Relaxed point defects in K3VS4 (Pnma)

Each is one defect in a periodic cell, named by the atoms that it adds and removes. Nearby atoms may have rearranged, and its site needn't be the most stable one. Unless it was free, the lattice is the bulk crystal's, which may come from another functional.

V in place of one S atom (K24S31V9, charge +2, atomic moments summing to 4.2 μB), loosely relaxed in r2SCAN+rVV10:
64
Lattice="9.0739 0 9.0778 -9.0739 0 9.0778 9.0739 -10.4558 0" pbc="T T T"
K 8.542 -9.865 1.857
S 6.227 -7.801 2.264
K 4.155 -5.544 2.878
S 4.582 -2.451 3.834
K -1.233 -2.611 3.874
S 1.531 -0.729 4.06
V 6.422 -7.825 4.392
S 1.683 -4.236 4.448
V 2.669 -2.362 4.821
S 7.403 -9.66 4.937
S 7.47 -6.065 5.021
K 10.233 -7.896 5.204
S 4.442 -7.802 5.256
K 1.371 -7.472 5.516
K 5.581 -0.383 5.878
K 4.899 -4.669 6.441
K -4.174 -0.469 6.529
S 7.358 -2.678 6.779
S -1.991 -2.685 6.853
S 2.964 -2.045 7.02
K 9.537 -4.844 7.219
K 0.137 -0.494 7.224
K 0.401 -4.626 7.332
S 8.876 -7.887 8.259
K 5.696 -7.731 8.262
S -0.051 -7.748 8.395
V 3.662 -0.271 8.369
S 2.974 -9.503 8.602
S 2.955 -5.946 8.619
V 10.928 -8.008 8.819
V 6.989 -2.517 8.866
V -2.131 -2.649 8.986
S 11.93 -6.141 9.126
V 1.937 -7.742 9.228
S 5.825 -0.602 9.183
S 5.989 -4.266 9.526
S -3.156 -4.415 9.623
S -3.128 -0.846 9.568
S -0.133 -2.65 9.81
S 11.341 -9.924 9.926
S 8.888 -2.396 9.858
K -5.934 -2.52 9.972
K 2.915 -2.976 10.272
K 8.722 -5.574 10.873
K 8.47 -10.107 11.018
K -0.537 -5.701 10.981
S 6.457 -7.75 11.297
S 1.796 -7.758 11.356
K 4.072 -9.841 11.668
K 4.165 -5.721 11.82
K 13.478 -10.259 12.123
K -1.192 -2.859 12.819
S 4.599 -2.769 13.085
S 1.569 -1.002 13.144
S 1.579 -4.528 13.222
V 6.664 -7.671 13.429
V 2.581 -2.735 13.864
S 7.956 -9.278 14.014
S 7.554 -5.809 13.974
S 4.693 -7.873 14.35
K 4.868 -4.857 15.613
S 2.66 -2.674 16.008
K 0.521 -0.4 16.23
K 5.903 -7.631 17.375

V in place of one S atom (K24S31V9, charge +4, atomic moments summing to 0.9 μB), loosely relaxed in r2SCAN+rVV10:
64
Lattice="9.0739 0 9.0778 -9.0739 0 9.0778 9.0739 -10.4558 0" pbc="T T T"
K 8.58 -9.758 1.82
S 6.3 -7.773 2.276
K 4.367 -5.39 3.045
K -1.361 -2.511 3.835
S 4.589 -2.339 3.856
S 1.529 -0.717 3.881
S 1.692 -4.151 4.337
V 6.47 -7.798 4.399
V 2.639 -2.291 4.694
S 7.468 -9.623 4.942
S 7.476 -6.004 5.027
K 10.286 -7.835 5.145
S 4.488 -7.78 5.251
K 1.407 -7.514 5.462
K 5.458 -0.201 5.891
K 4.92 -4.654 6.441
K -4.207 -0.466 6.443
S -2.026 -2.728 6.814
S 7.249 -2.526 6.794
S 2.863 -1.94 6.974
K 9.441 -4.785 7.174
K 0.409 -4.64 7.293
K -0.041 -0.5 7.261
K 5.847 -7.853 8.212
S 9.422 -7.943 8.242
S 0.026 -7.715 8.36
S 3.059 -5.955 8.527
V 3.559 -0.47 8.465
S 3.013 -9.504 8.606
V -2.228 -2.667 8.935
V 6.901 -2.416 8.869
V 11.265 -8.72 8.964
V 2.01 -7.711 9.19
S 5.64 -0.467 9.227
S -3.373 -4.375 9.549
S 5.97 -4.179 9.511
S -3.113 -0.783 9.46
S -0.251 -2.741 9.8
S 8.798 -2.284 9.826
K -5.949 -2.228 9.928
S 12.46 -7.416 10.012
S 2.008 -0.229 9.989
K 2.753 -3.293 10.325
K -0.564 -5.692 10.947
K 8.758 -5.513 10.925
K 8.316 -10.164 11.155
S 1.849 -7.671 11.313
S 6.537 -7.667 11.274
K 4.145 -9.718 11.622
K 4.211 -5.687 11.833
K 13.303 -10.066 12.109
K -1.194 -2.868 12.841
S 4.503 -2.652 13.02
S 1.553 -4.495 13.209
S 1.456 -0.945 13.215
V 6.676 -7.578 13.421
V 2.514 -2.686 13.862
S 7.588 -5.735 13.976
S 7.892 -9.199 14.091
S 4.674 -7.741 14.292
K 4.843 -4.792 15.501
S 2.613 -2.681 16.01
K 0.531 -0.338 16.244
K 6.072 -7.526 17.264

One K vacancy (K47S64V16, charge -1), relaxed in r2SCAN+rVV10:
127
Lattice="-9.0739 -10.4558 9.0778 9.0739 -10.4558 9.0778 -9.0739 10.4558 9.0778" pbc="T T T"
K -0.5 0.505 1.916
K -1.295 -2.656 3.722
S 1.565 -4.492 4.115
V -2.672 2.615 4.346
S -1.667 0.826 4.935
S -4.66 2.615 5.218
K -4.114 -0.441 6.426
K -4.052 -4.741 6.456
S -6.357 -2.621 6.843
S -1.754 -2.522 6.788
K 0.443 -4.733 7.211
K 5.808 -7.84 8.236
K -3.22 2.616 8.234
K -3.291 -7.841 8.291
S -0.044 -7.841 8.378
S -6.062 -9.622 8.644
S 2.979 -9.619 8.615
S -6.063 -6.061 8.646
S 2.979 -6.063 8.616
S -6.083 0.839 8.632
S -6.085 4.391 8.634
V -1.935 -2.553 8.92
V 1.943 -7.841 9.225
V -7.12 2.614 9.236
V -7.104 -7.842 9.263
S -2.979 -4.34 9.513
S -2.997 -0.797 9.544
S -9.056 -2.627 9.767
S 0.038 -2.574 9.785
S -9.057 7.854 9.767
K -5.803 -2.631 9.907
K -0.424 0.466 10.946
K -0.471 -10.023 10.952
K -9.572 -5.733 10.994
K -0.471 -5.661 10.953
K -9.52 0.451 10.961
K -9.52 4.776 10.96
S -2.727 -7.842 11.325
S 6.239 -7.842 11.282
S -2.718 2.615 11.335
S -7.266 -7.844 11.383
S 1.781 -7.842 11.359
S -7.273 2.614 11.372
K 4.052 -10.031 11.742
K 4.053 -5.651 11.742
K -4.977 0.47 11.729
K -4.977 4.759 11.73
K -5.003 -9.991 11.757
K -5.004 -5.695 11.759
K -1.286 -13.089 12.794
K -10.369 -2.569 12.799
K -1.286 -2.593 12.794
S -4.502 -13.107 12.913
S 4.539 -13.085 12.929
S -4.501 -2.576 12.913
S -7.562 -11.441 12.96
S -7.562 -4.242 12.961
S 1.518 -14.861 13.186
S 1.51 -11.314 13.169
S 1.51 -4.37 13.168
S -7.508 -0.734 13.194
V -2.568 -7.843 13.469
V -11.647 2.614 13.486
V -2.575 2.615 13.472
V -6.507 -13.124 13.723
V -6.506 -2.559 13.723
V 2.554 -13.083 13.782
S -10.743 -6.05 14.01
S -1.528 -9.627 14.072
S -1.529 -6.058 14.074
S -10.608 0.836 14.089
S -1.552 0.836 14.094
S -10.608 4.392 14.09
S -4.536 -7.843 14.317
S -13.628 2.614 14.337
S -4.571 2.614 14.306
K 1.234 -7.842 14.425
K -7.799 2.614 14.446
K -4.127 -15.211 15.496
K -4.091 -10.892 15.502
K -13.189 -4.786 15.504
K -4.093 -4.79 15.499
K -13.126 -0.486 15.534
K -4.128 -0.472 15.496
S -1.816 -13.076 15.863
S -6.406 -12.996 15.863
S -10.829 -2.704 15.866
S -6.406 -2.687 15.864
S -15.431 -2.606 15.92
S -1.817 -2.607 15.863
K -8.496 -10.6 15.987
K -8.499 -5.081 15.987
K 0.453 -15.251 16.303
K 0.443 -10.912 16.276
K 0.442 -4.771 16.275
K -8.631 -0.495 16.289
K -3.292 -7.833 17.36
S -0.025 -18.298 17.482
S -0.038 -7.841 17.471
S -9.063 -7.842 17.556
S -6.034 -9.625 17.799
S -6.04 -6.05 17.802
V -1.968 -13.075 18.003
V -11.01 -2.675 17.998
V -1.969 -2.61 18.003
V -7.076 -7.84 18.378
S -3.018 -14.844 18.605
S -2.991 -11.294 18.621
S -12.071 -4.432 18.62
S -2.991 -4.393 18.618
S -12.054 -0.889 18.591
S -3.021 -0.842 18.605
K -5.819 -13.016 18.927
S -9.037 -2.654 18.863
K -5.821 -2.671 18.928
K -14.879 -2.6 18.984
K -9.498 -5.692 20.024
S -2.725 -7.842 20.425
S -7.24 -7.842 20.523
K -4.985 -10.005 20.847
K -4.985 -5.678 20.849
S -4.536 -13.053 22.006
S -7.555 -11.278 22.263
V -6.521 -13.056 22.859
S -10.626 -6.063 23.172
K -7.806 -7.842 23.555
K -8.622 -10.888 25.38
